Relaxed structures: Pm-3m BaZrO3(100) on P213 ZrOS(100)

2 cells of BaZrO3(100) on 1 of ZrOS(100), with [01-1] along [010]; the film is strained by −3.8% and −3.8% in the plane and +2.2% along its normal. The learned potential PET-MAD placed the film on the substrate, for up to three pairs of terminations. DFT then relaxed up to 6 Å on each side of the interface, with the rest of the substrate held and the rest of the film rigid, and the same atoms of each slab alone.

The interface (10 Ba, 44 O, 14 S and 24 Zr atoms), relaxed in r2SCAN+rVV10:
92
Lattice="5.708 0 0 0 5.708 0 0 0 53.76" pbc="T T F"
O 0.837 0.576 6.977
Zr 4.854 1.415 7.145
S 3.427 5.129 7.075
O 3.295 2.33 8.126
S 0.43 3.29 8.082
Zr 1.885 0.961 8.616
Zr 3.895 3.849 9.39
S 5.213 0.503 9.84
O 2.337 5.128 9.915
S 2.393 2.365 10.936
O 5.17 3.416 10.984
Zr 1.05 4.66 11.453
Zr 4.686 1.832 12.242
O 0.54 0.54 12.724
S 3.327 5.235 12.791
S 0.473 3.327 13.737
O 3.394 2.314 13.804
Zr 1.832 1.022 14.286
Zr 3.876 3.876 15.096
S 5.235 0.473 15.645
O 2.314 5.168 15.578
S 2.381 2.381 16.591
O 5.168 3.394 16.658
Zr 1.022 4.686 17.14
Zr 4.686 1.832 17.95
O 0.54 0.54 18.432
S 3.327 5.235 18.499
S 0.473 3.327 19.445
O 3.394 2.314 19.512
Zr 1.832 1.022 19.994
Zr 3.891 3.863 20.822
O 2.296 5.135 21.235
S 5.216 0.468 21.343
S 2.373 2.357 22.317
O 5.162 3.377 22.418
Zr 1.038 4.695 22.82
Zr 4.625 1.799 23.671
O 0.429 0.505 24.139
S 3.219 5.201 24.154
S 0.685 3.313 25.148
O 3.651 1.974 25.487
Zr 1.802 1.035 25.583
O 0.267 0.445 27.053
O 2.793 0.072 27.308
Zr 4.261 1.594 27.452
Zr 1.27 4.288 27.573
O 2.587 2.829 27.782
O 5.41 3.134 28.016
O 4.163 1.31 29.639
Ba 1.309 1.522 29.671
Ba 4.057 4.373 29.717
O 1.27 4.569 29.66
Zr 4.121 1.489 31.796
O 0.035 2.726 31.769
O 2.871 3.122 31.758
Zr 1.248 4.379 31.832
O 2.461 0.299 31.879
O 5.3 5.547 31.894
Ba 1.25 1.504 33.964
O 4.104 1.504 33.964
O 1.25 4.358 33.964
Ba 4.104 4.358 33.964
O 2.677 0.077 36.108
O 5.531 0.077 36.108
Zr 4.104 1.504 36.108
O 2.677 2.931 36.108
O 5.531 2.931 36.108
Zr 1.25 4.358 36.108
Ba 1.25 1.504 38.252
O 4.104 1.504 38.252
O 1.25 4.358 38.252
Ba 4.104 4.358 38.252
O 2.677 0.077 40.397
O 5.531 0.077 40.397
Zr 4.104 1.504 40.397
O 2.677 2.931 40.397
O 5.531 2.931 40.397
Zr 1.25 4.358 40.397
Ba 1.251 1.506 42.514
O 4.105 1.504 42.529
O 1.251 4.358 42.529
Ba 4.105 4.36 42.514
O 2.673 0.075 44.694
O 5.52 0.068 44.692
Zr 4.103 1.503 44.712
O 2.666 2.922 44.692
O 5.527 2.929 44.694
Zr 1.249 4.357 44.712
Ba 1.254 1.508 46.717
Ba 4.108 4.362 46.717
O 4.1 1.498 46.801
O 1.246 4.352 46.801

The strained slab of Pm-3m BaZrO3(100) alone (10 Ba, 30 O and 10 Zr atoms), relaxed in r2SCAN+rVV10:
50
Lattice="5.708 0 0 0 5.708 0 0 0 33.6" pbc="T T F"
O 2.598 0.133 7.013
O 5.601 2.839 7.012
Zr 4.1 1.486 7.274
Zr 1.246 4.34 7.274
O 2.741 2.982 7.412
O 5.458 5.699 7.412
Ba 1.246 1.486 9.242
O 4.1 1.487 9.327
O 1.245 4.34 9.327
Ba 4.099 4.341 9.285
O 0.062 0.303 11.486
Zr 4.099 1.487 11.491
O 2.429 2.67 11.486
O 5.284 3.156 11.475
Zr 1.245 4.341 11.491
O 2.915 5.525 11.475
Ba 1.245 1.487 13.626
O 4.099 1.487 13.626
O 1.245 4.341 13.626
Ba 4.099 4.341 13.626
O 2.672 0.06 15.771
O 5.526 0.06 15.771
Zr 4.099 1.487 15.771
O 2.672 2.914 15.771
O 5.526 2.914 15.771
Zr 1.245 4.341 15.771
Ba 1.245 1.487 17.915
O 4.099 1.487 17.915
O 1.245 4.341 17.915
Ba 4.099 4.341 17.915
O 2.672 0.06 20.059
O 5.526 0.06 20.059
Zr 4.099 1.487 20.059
O 2.672 2.914 20.059
O 5.526 2.914 20.059
Zr 1.245 4.341 20.059
Ba 1.246 1.488 22.177
O 4.1 1.486 22.192
O 1.246 4.34 22.192
Ba 4.1 4.342 22.177
O 2.668 0.058 24.357
O 5.515 0.051 24.355
Zr 4.098 1.486 24.375
O 2.661 2.905 24.355
O 5.522 2.912 24.357
Zr 1.244 4.34 24.375
Ba 1.249 1.49 26.38
Ba 4.103 4.344 26.38
O 4.095 1.481 26.464
O 1.241 4.335 26.464

The interface (10 Ba, 44 O, 14 S and 24 Zr atoms), relaxed in r2SCAN+rVV10:
92
Lattice="5.708 0 0 0 5.708 0 0 0 53.76" pbc="T T F"
S 2.578 2.355 6.684
O 5.412 3.293 6.841
Zr 1.189 4.28 7.526
Zr 4.662 1.896 8.075
O 0.548 0.471 8.346
S 3.433 5.222 8.597
O 3.439 2.306 9.695
S 0.511 3.268 9.685
Zr 1.829 0.99 9.98
Zr 3.849 3.899 10.957
S 5.26 0.463 11.435
O 2.299 5.192 11.361
S 2.381 2.381 12.403
O 5.168 3.394 12.471
Zr 1.022 4.686 12.953
Zr 4.686 1.832 13.762
O 0.54 0.54 14.245
S 3.327 5.235 14.312
O 3.394 2.314 15.325
S 0.473 3.327 15.258
Zr 1.832 1.022 15.807
Zr 3.876 3.876 16.616
O 2.314 5.168 17.099
S 5.235 0.473 17.166
S 2.381 2.381 18.111
O 5.168 3.394 18.179
Zr 1.022 4.686 18.661
Zr 4.686 1.832 19.47
O 0.54 0.54 19.952
S 3.327 5.235 20.02
S 0.457 3.319 20.979
O 3.407 2.336 21.071
Zr 1.843 1.038 21.473
Zr 3.895 3.855 22.427
O 2.264 5.124 22.685
S 5.224 0.439 22.79
S 2.325 2.328 23.863
O 5.228 3.304 24.024
Zr 1.025 4.732 24.279
Zr 4.551 1.632 25.124
S 3.235 5.096 25.478
O 0.38 0.403 25.678
O 4.677 2.298 26.999
Zr 0.59 0.892 27.808
Zr 3.367 3.869 27.838
O 1.884 2.453 27.875
O 4.856 5.191 28.183
O 1.975 5.264 28.217
O 0.426 1.156 29.947
O 3.493 3.614 29.943
Ba 3.373 0.939 29.984
Ba 0.557 3.823 29.982
O 1.791 5.062 32.015
Zr 0.534 0.984 32.103
Zr 3.411 3.801 32.117
O 4.621 5.456 32.099
O 2.192 2.178 32.158
O 5.059 2.627 32.209
O 0.553 0.971 34.257
Ba 3.407 0.971 34.257
Ba 0.553 3.825 34.257
O 3.407 3.825 34.257
Zr 0.553 0.971 36.401
O 1.98 2.398 36.401
O 4.834 2.398 36.401
Zr 3.407 3.825 36.401
O 1.98 5.252 36.401
O 4.834 5.252 36.401
O 0.553 0.971 38.545
Ba 3.407 0.971 38.545
Ba 0.553 3.825 38.545
O 3.407 3.825 38.545
Zr 0.553 0.971 40.69
O 1.98 2.398 40.69
O 4.834 2.398 40.69
Zr 3.407 3.825 40.69
O 1.98 5.252 40.69
O 4.834 5.252 40.69
O 0.554 0.97 42.822
Ba 3.408 0.972 42.807
Ba 0.554 3.826 42.807
O 3.408 3.824 42.822
Zr 0.552 0.97 45.005
O 1.976 2.396 44.987
O 4.823 2.389 44.986
Zr 3.406 3.824 45.005
O 1.969 5.242 44.986
O 4.83 5.25 44.987
Ba 3.411 0.974 47.01
Ba 0.557 3.828 47.01
O 0.549 0.965 47.095
O 3.403 3.819 47.095

The interface (10 Ba, 44 O, 14 S and 24 Zr atoms), relaxed in r2SCAN+rVV10:
92
Lattice="5.708 0 0 0 5.708 0 0 0 53.76" pbc="T T F"
O 0.837 0.576 6.933
S 3.427 5.129 7.031
Zr 4.854 1.415 7.101
S 0.43 3.29 8.039
O 3.295 2.33 8.082
Zr 1.885 0.961 8.572
Zr 3.895 3.849 9.346
S 5.213 0.503 9.796
O 2.337 5.128 9.871
S 2.393 2.365 10.892
O 5.17 3.416 10.941
Zr 1.05 4.66 11.409
Zr 4.686 1.832 12.198
O 0.54 0.54 12.68
S 3.327 5.235 12.747
S 0.473 3.327 13.693
O 3.394 2.314 13.76
Zr 1.832 1.022 14.242
Zr 3.876 3.876 15.052
O 2.314 5.168 15.534
S 5.235 0.473 15.601
S 2.381 2.381 16.547
O 5.168 3.394 16.614
Zr 1.022 4.686 17.096
Zr 4.686 1.832 17.906
O 0.54 0.54 18.388
S 3.327 5.235 18.455
S 0.473 3.327 19.401
O 3.394 2.314 19.468
Zr 1.832 1.022 19.95
Zr 3.884 3.886 20.755
O 2.316 5.16 21.231
S 5.235 0.483 21.285
S 2.364 2.367 22.287
O 5.171 3.425 22.304
Zr 1.029 4.716 22.812
Zr 4.681 1.87 23.587
O 0.395 0.505 24.134
S 3.252 5.206 24.216
S 0.543 3.36 25.053
Zr 1.946 1.306 25.281
O 3.634 2.266 25.268
O 1.9 1.093 27.294
Ba 4.828 1.27 27.517
Ba 2.15 4.104 27.543
O 4.832 4.255 27.719
O 0.337 2.373 29.653
O 3.194 2.896 29.665
Zr 4.904 4.115 29.667
O 3.71 0.114 29.751
Zr 2.013 1.234 29.801
O 0.928 5.232 29.766
O 2.015 1.273 31.866
Ba 4.878 1.256 31.909
Ba 2.046 4.101 31.916
O 4.876 4.093 31.911
Zr 2.029 1.252 34.043
O 0.602 2.679 34.043
O 3.456 2.679 34.043
Zr 4.883 4.106 34.043
O 0.602 5.533 34.043
O 3.456 5.533 34.043
O 2.029 1.252 36.187
Ba 4.883 1.252 36.187
Ba 2.029 4.106 36.187
O 4.883 4.106 36.187
Zr 2.029 1.252 38.332
O 0.602 2.679 38.332
O 3.456 2.679 38.332
Zr 4.883 4.106 38.332
O 0.602 5.533 38.332
O 3.456 5.533 38.332
O 2.029 1.252 40.476
Ba 4.883 1.252 40.476
Ba 2.029 4.106 40.476
O 4.883 4.106 40.476
Zr 2.029 1.252 42.603
O 0.607 2.682 42.606
O 3.462 2.675 42.611
Zr 4.883 4.106 42.603
O 0.608 5.529 42.611
O 3.461 5.536 42.606
O 2.031 1.25 44.759
Ba 4.884 1.253 44.809
Ba 2.03 4.107 44.809
O 4.885 4.104 44.759
Zr 2.03 1.25 46.794
O 0.605 2.677 46.849
O 3.462 2.674 46.845
Zr 4.884 4.104 46.794
O 0.608 5.528 46.845
O 3.459 5.531 46.849

The strained slab of Pm-3m BaZrO3(100) alone (10 Ba, 30 O and 10 Zr atoms), relaxed in r2SCAN+rVV10:
50
Lattice="5.708 0 0 0 5.708 0 0 0 33.6" pbc="T T F"
O 2.025 1.248 7.19
Ba 4.876 1.253 7.199
Ba 2.023 4.109 7.2
O 4.88 4.108 7.19
O 3.761 0.135 9.287
Zr 2.024 1.252 9.271
O 0.287 2.369 9.285
O 3.143 2.987 9.284
Zr 4.878 4.107 9.271
O 0.907 5.223 9.287
O 2.024 1.252 11.45
O 4.878 4.106 11.449
Ba 4.878 1.253 11.5
Ba 2.025 4.107 11.5
Zr 2.024 1.252 13.606
O 0.597 2.679 13.606
O 3.451 2.679 13.606
Zr 4.878 4.106 13.606
O 0.597 5.534 13.606
O 3.451 5.534 13.606
O 2.024 1.252 15.751
Ba 4.878 1.252 15.751
Ba 2.024 4.106 15.751
O 4.878 4.106 15.751
Zr 2.024 1.252 17.895
O 0.597 2.679 17.895
O 3.451 2.679 17.895
Zr 4.878 4.106 17.895
O 0.597 5.534 17.895
O 3.451 5.534 17.895
O 2.024 1.252 20.039
Ba 4.878 1.252 20.039
Ba 2.024 4.106 20.039
O 4.878 4.106 20.039
Zr 2.024 1.252 22.166
O 0.602 2.682 22.17
O 3.457 2.675 22.174
Zr 4.878 4.106 22.166
O 0.603 5.529 22.174
O 3.456 5.536 22.17
O 2.026 1.251 24.322
O 4.88 4.105 24.322
Ba 4.878 1.253 24.372
Ba 2.024 4.107 24.372
Zr 2.025 1.25 26.357
O 0.6 2.677 26.412
O 3.456 2.674 26.408
Zr 4.879 4.104 26.357
O 0.602 5.528 26.408
O 3.454 5.531 26.412
